Relaxed structures from a DFT study of a Si dangling bond (backed by three Si, a centre of the Pb family) near the interface of Si4O5N2 on Si(001)

They can include metastable forms and reference structures, such as a clean host or a free molecule. Learned potentials proposed many of the starting structures, and made any amorphous part.

A reaction's end (H7N22O54Si154, charge +1), relaxed in r2SCAN:
237
Lattice="11.5491 0 0 0 11.5491 0 -0.5436 -0.5228 28.8671" pbc="T T T"
O 10.912 7.296 0.165
O 3.306 11.324 0.32
O 0.398 11.35 0.297
Si 10.304 11.416 0.496
Si 9.297 3.842 0.57
O 5.153 6.022 0.59
Si 4.947 11.249 0.625
Si 2.198 3.555 0.656
Si 4.573 7.532 0.652
Si 5.2 3.281 0.827
Si 9.467 7.446 1.006
Si 2.272 7.586 1.009
Si 1.848 11.35 1.116
Si 9.56 1.787 1.807
O 5.551 8.069 1.84
Si 5.472 5.235 2.035
Si 1.79 5.525 2.018
Si 9.55 9.58 1.956
Si 5.486 1.454 2.134
Si 1.837 1.824 2.231
Si 9.376 5.515 2.229
Si 5.532 9.661 2.285
Si 1.816 9.421 2.373
Si 7.583 1.72 3.259
Si 11.351 1.859 3.406
Si 7.388 5.606 3.415
Si 11.402 5.559 3.424
Si 7.615 9.653 3.385
Si 3.646 5.56 3.5
Si 11.336 9.455 3.508
Si 3.696 1.724 3.627
Si 3.685 9.566 3.735
Si 7.493 3.65 4.729
Si 7.495 7.612 4.7
Si 7.58 -0.065 4.813
Si 11.351 7.499 4.807
Si 11.358 11.449 4.777
Si 3.695 3.687 4.91
Si 11.374 3.703 4.854
Si 3.694 7.513 4.868
Si 3.637 11.448 5.047
Si 9.402 7.535 6.131
Si 1.662 -0.111 6.247
Si 9.473 -0.103 6.187
Si 1.741 3.685 6.23
Si 5.64 3.674 6.209
Si 9.41 3.703 6.157
Si 1.73 7.536 6.18
Si 5.636 7.558 6.178
Si 5.654 11.429 6.214
Si 5.644 5.629 7.545
Si 9.412 5.632 7.534
Si 1.702 9.478 7.527
Si 5.612 9.486 7.542
Si 9.438 9.482 7.502
Si 1.718 1.784 7.606
Si 5.621 1.77 7.586
Si 9.449 1.797 7.564
Si 1.739 5.631 7.571
Si 3.674 1.759 8.912
Si 7.53 1.766 8.937
Si 3.693 5.638 8.907
Si 7.527 5.634 8.944
Si 11.348 5.637 8.918
Si 3.643 9.502 8.859
Si 7.53 9.497 8.9
Si 11.35 9.491 8.894
Si 11.359 1.786 8.951
Si 3.656 7.604 10.241
Si -0.183 -0.155 10.302
Si 3.654 -0.162 10.272
Si 7.515 -0.152 10.312
Si -0.182 3.703 10.287
Si 3.68 3.683 10.251
Si 7.514 3.687 10.272
Si -0.182 7.594 10.262
Si 7.522 7.591 10.269
Si 1.766 3.668 11.623
Si 5.589 3.692 11.626
Si 9.431 3.651 11.612
Si 1.742 7.574 11.638
Si 9.452 7.619 11.616
Si 5.575 7.673 11.6
Si 1.758 -0.164 11.672
Si 5.556 -0.151 11.654
Si 9.447 -0.147 11.672
Si 9.46 5.627 12.826
Si 5.535 5.708 12.837
Si 1.753 5.602 12.942
Si 1.74 1.762 13.042
Si 5.555 1.764 13.015
Si 9.43 1.765 13.05
Si 1.797 9.473 13.068
Si 5.611 9.535 13.104
Si 9.435 9.504 13.065
Si 7.505 5.785 14.043
Si -0.223 5.468 14.216
Si 3.687 5.704 14.294
Si -0.186 1.708 14.423
Si 7.471 1.727 14.383
Si 3.657 1.821 14.431
Si -0.162 9.434 14.381
Si 3.706 9.477 14.516
Si 7.548 9.633 14.512
Si 7.306 3.864 15.28
Si -0.151 7.383 15.514
Si 7.52 7.56 15.59
Si 3.614 3.832 15.725
Si -0.204 -0.234 15.808
Si 3.736 -0.09 15.821
Si 11.24 3.633 15.782
Si 3.747 7.499 15.871
Si 7.615 -0.011 16.06
Si 9.038 3.872 16.748
Si 5.617 4.458 16.812
Si 9.472 7.093 16.778
Si 1.652 4.484 16.909
Si 1.678 6.972 16.908
Si 1.738 0.097 17.042
H 1.69 1.616 16.998
Si 5.782 6.809 16.961
Si 5.581 -0.045 17.319
N 9.275 5.435 17.41
Si 9.67 -0.043 17.486
O 8.299 2.765 17.786
H 1.824 2.552 17.963
O 1.35 7.873 18.239
O 5.358 10.104 18.213
N 5.646 1.338 18.446
O 1.896 3.437 18.442
O 6.028 3.947 18.355
N 9.77 7.634 18.417
O 10.253 1.116 18.539
O 6.278 6.975 18.52
O 9.477 10.235 18.478
Si 6.898 2.597 18.618
Si 9.69 6.006 18.946
Si 1.849 -0.095 19.399
O 11.132 5.442 19.444
Si 9.383 8.93 19.432
N 3.562 -0.12 19.634
O 3.414 8.655 19.564
Si 4.436 9.921 19.562
Si 1.807 8.37 19.705
Si 4.552 1.296 19.815
Si 7.133 7.054 19.901
N 1.037 1.445 19.993
N 7.797 8.657 20.022
Si 10.842 1.296 20.056
O 7.41 2.31 20.116
Si 1.909 2.962 20.127
N 8.483 5.914 20.127
N 1.184 9.973 20.089
N 3.487 2.506 20.593
O 1.361 7.088 20.676
O 7.562 -0.311 20.807
Si 0.427 5.712 20.808
O 10.372 9.003 20.773
O 5.415 9.695 20.823
O 10.579 -0.032 20.921
O 10.155 2.494 20.907
O 1.345 4.303 20.886
H 6.137 6.822 20.946
Si 7.021 9.735 21.084
Si 7.065 1.174 21.246
Si -0.116 10.176 21.212
N 5.381 1.151 21.359
Si 9.008 5.64 21.738
N 10.753 5.851 22.028
H 2.923 0.501 22.103
Si 3.903 1.588 22.111
O 8.62 4.149 22.225
Si 9.259 2.671 22.281
O 8.012 1.64 22.466
O 8.1 6.702 22.55
O 7.325 9.272 22.615
O 0.533 10.379 22.687
Si 7.232 7.815 23.331
O 5.645 7.43 23.368
O 10.194 2.455 23.567
O 3.958 2.043 23.666
Si 10.964 6.159 23.726
H 1.15 4.618 23.811
O 10.817 7.745 24.062
Si 1.01 10.895 24.184
H 7.074 4.373 24.338
N 0.863 5.451 24.309
O 3.231 8.096 24.333
O 2.52 -0.065 24.373
O 9.639 5.536 24.446
O 0.064 0.567 24.637
Si 4.709 7.512 24.69
Si 3.585 1.034 24.941
N 7.842 7.746 24.927
Si 10.491 1.676 24.954
N 0.88 9.487 25.134
N 7.107 4.95 25.167
Si 8.383 6.08 25.325
Si 10.907 8.755 25.343
O 4.92 0.266 25.429
O 4.599 6.026 25.369
O 9.793 9.92 25.418
Si 2.202 8.505 25.544
O 9.207 0.926 25.593
N 5.382 8.617 25.824
O 10.999 2.799 25.983
Si 1.35 5.548 25.971
Si 7.062 8.83 26.042
N 7.276 10.552 26.023
O 3.026 1.949 26.147
Si 5.73 5.143 26.166
O 1.806 7.078 26.204
Si 8.903 11.017 26.238
O 2.477 4.467 26.393
Si 5.94 -0.083 26.664
O 10.875 7.911 26.714
O 2.963 9.381 26.655
N 5.097 3.67 26.793
N 8.871 6.147 26.947
Si 3.403 3.289 27.023
N 0.009 5.258 27.018
Si 4.457 9.101 27.177
O 6.497 1.299 27.304
Si -0.392 3.62 27.361
O 6.292 6.035 27.412
Si 10.458 6.51 27.43
O 7.46 8.378 27.556
O 9.235 11.014 27.827
Si 6.083 2.754 27.929
N 5.105 10.537 27.885
Si 7.625 6.79 27.951
O 0.729 2.827 28.199
O 4.376 7.885 28.22
O 9.896 3.6 28.334
O 7.436 3.452 28.472
H 1.209 7.31 28.521
N 3.193 2.989 28.735

A reaction's end (H7N22O54Si154, charge +1), relaxed in r2SCAN:
237
Lattice="11.5491 0 0 0 11.5491 0 -0.5436 -0.5228 28.8671" pbc="T T T"
O 10.913 7.286 0.168
O 3.307 11.325 0.322
O 0.4 11.351 0.296
Si 10.306 11.418 0.505
Si 9.299 3.838 0.555
O 5.15 6.023 0.586
Si 4.948 11.255 0.63
Si 2.192 3.557 0.661
Si 4.572 7.534 0.652
Si 5.189 3.28 0.827
Si 9.469 7.447 1.011
Si 2.273 7.586 1.012
Si 1.849 11.351 1.119
Si 9.563 1.789 1.807
O 5.556 8.069 1.836
Si 5.473 5.235 2.031
Si 1.795 5.526 2.022
Si 9.556 9.58 1.961
Si 5.487 1.457 2.137
Si 1.839 1.824 2.233
Si 9.387 5.508 2.221
Si 5.538 9.661 2.284
Si 1.821 9.421 2.374
Si 7.587 1.719 3.258
Si 11.354 1.858 3.407
Si 7.395 5.598 3.406
Si 11.407 5.557 3.424
Si 7.619 9.65 3.386
Si 3.652 5.56 3.501
Si 11.342 9.454 3.51
Si 3.698 1.722 3.63
Si 3.691 9.565 3.735
Si 7.499 3.647 4.727
Si 7.502 7.605 4.694
Si 7.585 -0.068 4.813
Si 11.358 7.497 4.806
Si 11.365 11.447 4.777
Si 3.701 3.686 4.909
Si 11.381 3.701 4.854
Si 3.701 7.512 4.868
Si 3.643 11.445 5.048
Si 9.409 7.53 6.127
Si 9.48 -0.107 6.185
Si 1.748 3.682 6.229
Si 5.646 3.67 6.207
Si 9.417 3.699 6.154
Si 1.738 7.532 6.179
Si 5.644 7.553 6.175
Si 1.669 11.434 6.247
Si 5.661 11.425 6.215
Si 5.651 5.625 7.542
Si 9.422 5.627 7.529
Si 1.71 9.473 7.526
Si 5.621 9.479 7.542
Si 9.447 9.477 7.498
Si 1.727 1.78 7.604
Si 5.629 1.766 7.584
Si 9.458 1.792 7.56
Si 1.747 5.627 7.569
Si 3.683 1.754 8.911
Si 7.541 1.76 8.931
Si 11.367 1.781 8.948
Si 3.7 5.632 8.904
Si 7.537 5.628 8.936
Si 11.356 5.631 8.914
Si 3.651 9.495 8.859
Si 7.543 9.489 8.898
Si 11.358 9.484 8.893
Si 3.663 7.595 10.241
Si -0.173 -0.161 10.298
Si 3.664 -0.168 10.27
Si 7.529 -0.158 10.304
Si -0.172 3.697 10.284
Si 3.688 3.679 10.25
Si 7.528 3.682 10.264
Si -0.172 7.585 10.26
Si 7.538 7.58 10.263
Si 5.572 -0.159 11.644
Si 9.441 3.647 11.608
Si 1.774 3.663 11.624
Si 5.604 3.689 11.615
Si 1.749 7.559 11.64
Si 9.465 7.602 11.616
Si 5.59 7.657 11.588
Si 1.766 -0.17 11.67
Si 9.458 -0.152 11.669
Si 9.484 5.613 12.837
Si 5.551 5.699 12.834
Si 1.748 1.756 13.042
Si 5.572 1.76 12.997
Si 9.444 1.763 13.044
Si 1.759 5.59 12.953
Si 1.804 9.464 13.06
Si 5.625 9.52 13.084
Si 9.445 9.494 13.054
Si 7.523 5.778 14.041
Si -0.209 5.444 14.244
Si 3.706 5.68 14.287
Si -0.182 1.721 14.428
Si 7.482 1.735 14.372
Si 3.68 1.82 14.411
Si -0.157 9.415 14.372
Si 3.724 9.449 14.492
Si 7.556 9.615 14.499
Si 7.329 3.864 15.288
Si -0.127 7.373 15.52
Si 7.54 7.55 15.594
Si 3.627 3.812 15.723
Si -0.218 -0.241 15.781
Si 3.774 -0.109 15.771
Si -0.265 3.617 15.838
Si 3.754 7.48 15.854
Si 7.606 -0.019 16.033
Si 9.06 3.867 16.757
Si 5.621 4.454 16.799
Si 9.497 7.089 16.785
Si 1.76 0.117 16.929
Si 5.789 6.805 16.949
Si 1.702 6.894 16.888
Si 1.725 4.414 17.017
H 1.751 1.62 17.06
Si 5.583 -0.046 17.308
Si 9.637 -0.063 17.449
N 9.294 5.433 17.423
O 8.291 2.777 17.801
O 1.398 7.803 18.233
O 5.371 10.106 18.213
N 5.633 1.34 18.433
O 6.013 3.954 18.355
N 9.79 7.634 18.432
O 10.164 1.105 18.535
O 2.045 3.802 18.544
O 6.282 6.986 18.512
O 9.468 10.232 18.467
Si 6.883 2.607 18.614
H 0.886 1.829 18.656
Si 9.7 6.005 18.96
Si 1.885 -0.205 19.24
Si 9.383 8.935 19.429
O 11.132 5.435 19.482
N 3.554 -0.131 19.608
O 3.435 8.646 19.571
Si 4.455 9.912 19.559
N 0.963 1.623 19.663
Si 1.83 8.331 19.683
Si 4.526 1.305 19.789
Si 7.131 7.061 19.895
Si 10.756 1.339 20.024
Si 1.993 3.189 20.03
N 7.801 8.665 20.028
N 1.192 9.949 20.026
O 7.371 2.317 20.123
N 8.479 5.923 20.131
N 3.455 2.511 20.581
O 1.351 7.111 20.704
O 7.564 -0.294 20.824
Si 0.419 5.733 20.846
O 10.362 9.069 20.775
O 5.423 9.707 20.828
O 10.09 2.505 20.909
H 6.132 6.835 20.939
O 10.742 0.044 20.95
O 1.349 4.346 21.006
Si 7.03 9.744 21.092
Si -0.062 10.177 21.193
N 5.335 1.137 21.343
Si 7.021 1.183 21.25
Si 8.994 5.66 21.747
N 10.73 5.879 22.045
H 2.843 0.532 22.077
Si 3.857 1.594 22.091
O 8.592 4.172 22.24
Si 9.205 2.689 22.299
O 7.952 1.666 22.48
O 8.085 6.719 22.556
O 7.325 9.286 22.625
O 0.605 10.33 22.662
Si 7.222 7.83 23.341
O 5.634 7.449 23.372
O 3.937 2.036 23.648
O 10.158 2.458 23.565
Si 10.948 6.171 23.741
H 1.188 4.679 23.775
O 10.796 7.757 24.077
Si 1.021 10.879 24.17
H 7.061 4.388 24.341
N 0.852 5.468 24.312
O 3.221 8.103 24.342
O 2.523 -0.071 24.375
O 9.627 5.541 24.459
O 0.048 0.552 24.562
Si 4.701 7.524 24.698
Si 3.583 1.037 24.936
Si 10.497 1.668 24.939
N 7.831 7.756 24.936
N 0.873 9.489 25.141
N 7.096 4.96 25.173
Si 8.371 6.089 25.334
O 4.923 0.28 25.425
O 4.592 6.037 25.374
Si 10.899 8.76 25.358
O 9.788 9.924 25.434
O 9.222 0.928 25.605
Si 2.194 8.505 25.556
N 5.374 8.631 25.828
O 11.047 2.779 25.959
Si 1.342 5.551 25.973
N 7.274 10.562 26.029
O 3.022 1.954 26.139
Si 7.055 8.84 26.052
Si 5.721 5.152 26.174
O 1.803 7.079 26.218
Si 8.901 11.024 26.251
O 2.469 4.468 26.391
Si 5.937 -0.071 26.665
O 10.875 7.912 26.726
O 2.955 9.388 26.663
N 5.088 3.678 26.795
Si 3.396 3.292 27.022
N -0.004 5.252 27.009
N 8.862 6.157 26.954
Si 4.45 9.112 27.182
O 6.497 1.311 27.302
Si -0.394 3.608 27.342
O 6.286 6.046 27.417
Si 10.452 6.507 27.434
O 7.451 8.388 27.566
O 9.228 11.018 27.839
Si 6.072 2.76 27.933
N 5.1 10.549 27.885
Si 7.618 6.8 27.961
O 0.713 2.83 28.211
O 4.373 7.894 28.222
O 9.861 3.563 28.272
O 7.414 3.466 28.493
H 1.208 7.306 28.525
N 3.183 2.988 28.732

A reaction's end (H7N22O54Si154, charge +1), relaxed in r2SCAN:
237
Lattice="11.5491 0 0 0 11.5491 0 -0.5436 -0.5228 28.8671" pbc="T T T"
O 10.915 7.294 0.165
O 0.4 11.35 0.297
O 3.308 11.324 0.321
Si 10.305 11.418 0.494
Si 9.3 3.843 0.568
O 5.154 6.023 0.589
Si 4.575 7.533 0.65
Si 4.949 11.251 0.622
Si 2.199 3.555 0.651
Si 5.2 3.282 0.824
Si 9.47 7.447 1.004
Si 2.274 7.586 1.009
Si 1.849 11.35 1.116
Si 9.562 1.788 1.806
O 5.554 8.069 1.839
Si 5.474 5.235 2.034
Si 1.793 5.525 2.016
Si 9.553 9.58 1.955
Si 5.488 1.455 2.133
Si 1.839 1.825 2.229
Si 9.378 5.515 2.228
Si 5.535 9.661 2.283
Si 1.819 9.42 2.374
Si 7.585 1.72 3.258
Si 11.353 1.858 3.407
Si 7.389 5.605 3.414
Si 11.404 5.558 3.423
Si 7.618 9.652 3.385
Si 3.649 5.559 3.5
Si 11.338 9.454 3.508
Si 3.698 1.723 3.626
Si 3.689 9.565 3.735
Si 7.496 3.649 4.729
Si 7.497 7.61 4.699
Si 7.582 -0.066 4.813
Si 11.353 7.498 4.807
Si 11.362 11.447 4.777
Si 3.698 3.686 4.909
Si 11.377 3.703 4.855
Si 3.698 7.512 4.869
Si 3.641 11.447 5.047
Si 9.404 7.533 6.132
Si 1.665 -0.114 6.247
Si 9.476 -0.105 6.187
Si 1.745 3.683 6.23
Si 5.643 3.672 6.21
Si 9.412 3.701 6.158
Si 1.734 7.534 6.18
Si 5.64 7.556 6.179
Si 5.658 11.426 6.215
Si 5.648 5.626 7.546
Si 9.414 5.63 7.536
Si 1.706 9.476 7.528
Si 5.617 9.482 7.546
Si 9.441 9.48 7.504
Si 1.722 1.782 7.606
Si 5.625 1.767 7.587
Si 9.452 1.794 7.565
Si 1.743 5.629 7.571
Si 3.678 1.756 8.912
Si 7.534 1.762 8.939
Si 3.697 5.635 8.908
Si 7.529 5.63 8.948
Si 11.351 5.634 8.918
Si 3.647 9.498 8.862
Si 7.536 9.492 8.906
Si 11.354 9.487 8.896
Si 11.362 1.783 8.951
Si 3.661 7.599 10.245
Si -0.179 -0.158 10.302
Si 3.659 -0.165 10.274
Si 7.52 -0.156 10.316
Si -0.179 3.699 10.286
Si 3.685 3.68 10.252
Si 7.518 3.681 10.277
Si -0.177 7.59 10.264
Si 7.528 7.586 10.277
Si 9.437 3.647 11.616
Si 1.769 3.67 11.621
Si 5.591 3.69 11.63
Si 1.747 7.563 11.641
Si 9.461 7.605 11.623
Si 5.579 7.666 11.607
Si 1.761 -0.168 11.672
Si 5.559 -0.155 11.659
Si 9.454 -0.154 11.676
Si 9.477 5.615 12.842
Si 5.54 5.703 12.846
Si 1.741 1.762 13.038
Si 5.559 1.76 13.019
Si 1.76 5.594 12.953
Si 9.43 1.76 13.053
Si 1.804 9.468 13.064
Si 5.614 9.531 13.11
Si 9.438 9.495 13.066
Si 7.515 5.781 14.046
Si -0.207 5.445 14.237
Si 3.694 5.694 14.302
Si -0.182 1.725 14.424
Si 7.473 1.732 14.388
Si 3.653 1.846 14.429
Si -0.153 9.399 14.374
Si 3.703 9.461 14.522
Si 7.553 9.624 14.515
Si 7.324 3.866 15.29
Si -0.132 7.36 15.533
Si 7.526 7.553 15.596
Si 3.613 3.837 15.749
Si -0.237 -0.25 15.783
Si 3.753 -0.077 15.805
Si -0.272 3.629 15.839
Si 3.738 7.483 15.884
Si 7.613 -0.013 16.053
H 1.315 1.671 16.729
Si 9.057 3.863 16.756
Si 5.627 4.452 16.811
Si 9.48 7.087 16.783
Si 1.681 6.911 16.936
Si 1.737 -0.093 17.02
Si 5.783 6.805 16.961
Si 1.705 4.405 17.069
Si 5.587 -0.039 17.328
H 1.746 1.665 17.409
N 9.285 5.43 17.415
Si 9.658 -0.042 17.489
O 8.306 2.758 17.788
O 1.362 7.893 18.227
O 5.36 10.107 18.211
N 5.652 1.344 18.441
O 6.04 3.953 18.356
N 9.775 7.634 18.42
O 10.259 1.117 18.521
O 1.988 3.63 18.514
O 6.281 6.976 18.518
O 9.47 10.234 18.475
Si 6.905 2.602 18.62
Si 9.7 6.005 18.953
Si 1.853 -0.067 19.434
Si 9.381 8.93 19.433
O 11.137 5.44 19.453
N 3.564 -0.108 19.61
O 3.415 8.665 19.568
Si 4.437 9.928 19.562
Si 1.809 8.37 19.703
Si 4.551 1.318 19.81
N 1.052 1.47 19.932
Si 7.135 7.052 19.901
Si 10.862 1.316 20.036
Si 1.937 3.033 20.033
N 7.795 8.658 20.022
O 7.409 2.312 20.119
N 8.486 5.916 20.128
N 1.188 9.988 20.083
N 3.488 2.516 20.579
O 1.36 7.091 20.671
O 7.561 -0.308 20.807
Si 0.439 5.697 20.819
O 10.371 9.019 20.77
O 5.414 9.704 20.822
O 10.601 -0.011 20.906
O 10.158 2.501 20.89
O 1.332 4.291 20.947
H 6.137 6.822 20.944
Si 7.021 9.738 21.085
Si 7.058 1.177 21.248
Si -0.115 10.189 21.207
N 5.374 1.152 21.356
Si 9.014 5.643 21.74
N 10.752 5.863 22.03
H 2.906 0.518 22.089
Si 3.888 1.608 22.094
O 8.627 4.149 22.221
Si 9.265 2.671 22.269
O 8.015 1.643 22.461
O 8.098 6.7 22.551
O 7.325 9.272 22.615
O 0.533 10.383 22.683
Si 7.232 7.815 23.331
O 5.644 7.432 23.367
O 10.2 2.449 23.555
O 3.952 2.048 23.656
Si 10.964 6.162 23.725
H 1.198 4.665 23.776
O 10.811 7.748 24.067
Si 1.012 10.896 24.182
H 7.077 4.374 24.34
N 0.864 5.458 24.309
O 3.231 8.096 24.334
O 2.523 -0.066 24.367
O 9.642 5.536 24.449
O 0.067 0.567 24.64
Si 4.71 7.514 24.69
Si 3.586 1.038 24.93
Si 10.492 1.678 24.947
N 7.841 7.748 24.927
N 0.882 9.487 25.131
N 7.109 4.952 25.168
Si 8.385 6.082 25.324
Si 10.908 8.758 25.345
O 4.922 0.272 25.423
O 4.601 6.028 25.37
O 9.794 9.922 25.421
Si 2.202 8.505 25.544
O 9.208 0.928 25.588
N 5.382 8.62 25.823
O 10.996 2.801 25.977
Si 1.352 5.55 25.968
Si 7.063 8.833 26.041
N 7.277 10.555 26.022
O 3.029 1.951 26.14
Si 5.732 5.145 26.166
O 1.81 7.08 26.209
Si 8.904 11.022 26.236
O 2.479 4.469 26.392
Si 5.939 -0.079 26.658
O 10.879 7.916 26.719
O 2.964 9.384 26.654
N 5.099 3.672 26.792
N 8.873 6.152 26.947
Si 3.405 3.289 27.017
N 0.01 5.26 27.014
Si 4.458 9.104 27.174
O 6.498 1.301 27.301
Si -0.392 3.622 27.355
O 6.294 6.037 27.413
Si 10.461 6.513 27.429
O 7.46 8.382 27.557
O 9.235 11.021 27.827
Si 6.084 2.755 27.926
N 5.105 10.541 27.882
Si 7.627 6.794 27.95
O 0.729 2.829 28.195
O 4.378 7.89 28.22
O 9.897 3.602 28.331
O 7.437 3.452 28.473
H 1.21 7.311 28.522
N 3.194 2.988 28.731

A reaction's end (H7N22O54Si154, charge +1), relaxed in r2SCAN:
237
Lattice="11.5491 0 0 0 11.5491 0 -0.5436 -0.5228 28.8671" pbc="T T T"
O 10.913 7.297 0.164
O 0.399 11.349 0.297
O 3.307 11.322 0.321
Si 10.305 11.415 0.498
Si 9.298 3.843 0.571
O 5.153 6.023 0.589
Si 4.574 7.533 0.649
Si 4.949 11.251 0.623
Si 2.197 3.556 0.655
Si 5.199 3.283 0.827
Si 9.469 7.448 1.006
Si 2.274 7.585 1.01
Si 1.849 11.349 1.117
Si 9.563 1.787 1.808
O 5.558 8.071 1.833
Si 5.474 5.236 2.034
Si 1.792 5.525 2.018
Si 9.553 9.58 1.959
Si 5.488 1.455 2.133
Si 1.839 1.824 2.23
Si 9.378 5.515 2.229
Si 5.537 9.661 2.282
Si 1.819 9.42 2.374
Si 7.586 1.719 3.26
Si 11.354 1.857 3.408
Si 7.39 5.605 3.416
Si 11.405 5.558 3.425
Si 7.618 9.652 3.387
Si 3.649 5.559 3.501
Si 11.341 9.454 3.51
Si 3.698 1.723 3.627
Si 3.69 9.564 3.734
Si 7.497 3.648 4.73
Si 7.499 7.61 4.701
Si 7.584 -0.067 4.815
Si 11.357 7.497 4.809
Si 11.365 11.447 4.779
Si 3.7 3.686 4.91
Si 11.38 3.702 4.855
Si 3.699 7.512 4.869
Si 3.642 11.446 5.047
Si 9.408 7.532 6.132
Si 9.479 -0.107 6.188
Si 1.747 3.683 6.231
Si 5.645 3.672 6.21
Si 9.415 3.7 6.157
Si 1.737 7.533 6.183
Si 5.641 7.556 6.18
Si 5.659 11.426 6.216
Si 1.669 11.434 6.25
Si 5.65 5.626 7.547
Si 9.42 5.629 7.535
Si 1.712 9.474 7.532
Si 5.619 9.482 7.546
Si 9.447 9.478 7.504
Si 1.727 1.782 7.607
Si 5.628 1.767 7.588
Si 9.456 1.793 7.565
Si 1.747 5.627 7.573
Si 3.683 1.756 8.915
Si 7.539 1.761 8.937
Si 3.7 5.633 8.912
Si 7.535 5.63 8.943
Si 11.356 5.632 8.92
Si 3.653 9.496 8.867
Si 7.54 9.49 8.903
Si 11.36 9.485 8.898
Si 11.367 1.781 8.952
Si 3.667 7.596 10.25
Si -0.17 -0.16 10.303
Si 3.663 -0.165 10.276
Si 7.527 -0.159 10.311
Si -0.172 3.697 10.288
Si 3.689 3.678 10.259
Si 7.524 3.682 10.27
Si -0.17 7.586 10.267
Si 7.535 7.584 10.273
Si 9.44 3.646 11.611
Si 1.773 3.661 11.631
Si 5.604 3.687 11.628
Si 1.752 7.564 11.647
Si 9.465 7.609 11.621
Si 5.591 7.657 11.607
Si 1.768 -0.168 11.678
Si 5.569 -0.158 11.654
Si 9.46 -0.155 11.671
Si 9.485 5.616 12.834
Si 5.55 5.695 12.853
Si 5.564 1.757 13.014
Si 9.447 1.759 13.045
Si 1.77 5.593 12.953
Si 1.752 1.756 13.053
Si 1.808 9.468 13.071
Si 5.613 9.525 13.1
Si 9.454 9.498 13.066
Si 7.532 5.776 14.052
Si -0.204 5.462 14.232
Si 3.703 5.676 14.31
Si -0.184 1.706 14.43
Si 7.489 1.71 14.376
Si 3.677 1.81 14.435
Si -0.147 9.424 14.391
Si 3.716 9.455 14.519
Si 7.556 9.616 14.496
Si 7.322 3.841 15.285
Si -0.111 7.376 15.528
Si 7.539 7.559 15.597
Si 3.617 3.804 15.745
Si -0.172 -0.235 15.81
Si 3.732 -0.107 15.808
Si -0.214 3.624 15.802
Si 3.74 7.477 15.873
Si 7.604 -0.037 16.053
Si 9.127 3.955 16.653
Si 5.628 4.462 16.784
Si 9.504 7.131 16.782
Si 5.786 6.814 16.949
Si 1.694 6.885 16.931
Si 1.753 0.164 17.032
H 1.732 1.662 17.064
Si 1.721 4.383 17.073
Si 5.562 -0.057 17.312
N 9.295 5.466 17.4
Si 9.67 -0.103 17.452
O 8.378 2.784 17.865
O 1.368 7.838 18.235
O 5.358 10.106 18.224
H 9.107 2.158 18.28
O 6.095 3.973 18.334
N 5.616 1.346 18.431
N 9.79 7.644 18.432
O 6.284 6.97 18.51
O 9.522 10.233 18.505
O 10.081 1.173 18.558
Si 6.832 2.587 18.648
O 1.976 3.698 18.551
Si 9.706 6.014 18.951
Si 1.83 -0.087 19.363
O 11.128 5.424 19.456
Si 9.394 8.924 19.458
N 3.546 -0.125 19.624
O 3.412 8.647 19.574
Si 4.422 9.919 19.567
Si 1.803 8.351 19.699
Si 4.508 1.301 19.81
N 1.013 1.469 19.926
Si 7.133 7.053 19.892
Si 1.903 3.026 20.029
N 7.796 8.659 20.019
Si 10.851 1.311 20.069
O 7.418 2.277 20.102
N 8.483 5.913 20.118
N 1.176 9.966 20.066
N 3.456 2.503 20.577
O 1.352 7.077 20.681
O 7.551 -0.314 20.818
Si 0.433 5.684 20.825
O 10.368 9.002 20.802
O 5.407 9.695 20.825
O 10.583 -0.04 20.882
O 10.124 2.49 20.905
H 6.135 6.822 20.935
O 1.303 4.269 20.975
Si 7.011 9.728 21.086
Si -0.104 10.174 21.203
N 5.357 1.163 21.348
Si 7.036 1.161 21.261
Si 9.007 5.644 21.736
N 10.74 5.858 22.03
H 2.898 0.507 22.099
Si 3.866 1.606 22.095
O 8.603 4.152 22.217
Si 9.238 2.675 22.288
O 7.982 1.651 22.47
O 8.09 6.702 22.544
O 7.319 9.268 22.615
O 0.536 10.398 22.677
Si 7.226 7.811 23.332
O 5.639 7.427 23.367
O 10.174 2.448 23.567
O 3.943 2.051 23.655
Si 10.955 6.16 23.725
H 1.207 4.679 23.765
O 10.802 7.746 24.066
Si 1.008 10.9 24.181
H 7.067 4.377 24.339
N 0.856 5.457 24.309
O 3.226 8.095 24.331
O 2.517 -0.062 24.374
O 9.633 5.533 24.447
O 0.059 0.569 24.636
Si 4.704 7.512 24.69
Si 3.582 1.042 24.932
N 7.836 7.745 24.927
Si 10.485 1.676 24.957
N 0.876 9.487 25.124
N 7.104 4.951 25.17
Si 8.38 6.08 25.327
Si 10.902 8.757 25.342
O 4.92 0.276 25.421
O 4.596 6.027 25.371
O 9.789 9.922 25.42
Si 2.197 8.505 25.54
O 9.204 0.926 25.599
N 5.377 8.62 25.821
O 10.994 2.802 25.981
Si 1.348 5.55 25.967
Si 7.057 8.831 26.041
N 7.272 10.553 26.022
O 3.026 1.953 26.143
Si 5.727 5.145 26.169
O 1.806 7.08 26.207
Si 8.899 11.017 26.241
O 2.477 4.471 26.393
O 2.958 9.386 26.649
Si 5.935 -0.079 26.658
O 10.875 7.917 26.716
N 5.096 3.672 26.794
N 8.87 6.152 26.948
Si 3.402 3.291 27.021
N 0.006 5.261 27.013
Si 4.451 9.104 27.172
O 6.495 1.3 27.302
Si -0.393 3.624 27.358
O 6.291 6.038 27.415
Si 10.458 6.514 27.429
O 7.455 8.381 27.556
O 9.23 11.011 27.831
Si 6.082 2.755 27.928
N 5.1 10.541 27.88
Si 7.624 6.794 27.953
O 0.728 2.831 28.196
O 4.37 7.889 28.217
O 9.896 3.604 28.334
O 7.436 3.451 28.473
H 1.21 7.307 28.523
N 3.192 2.989 28.734
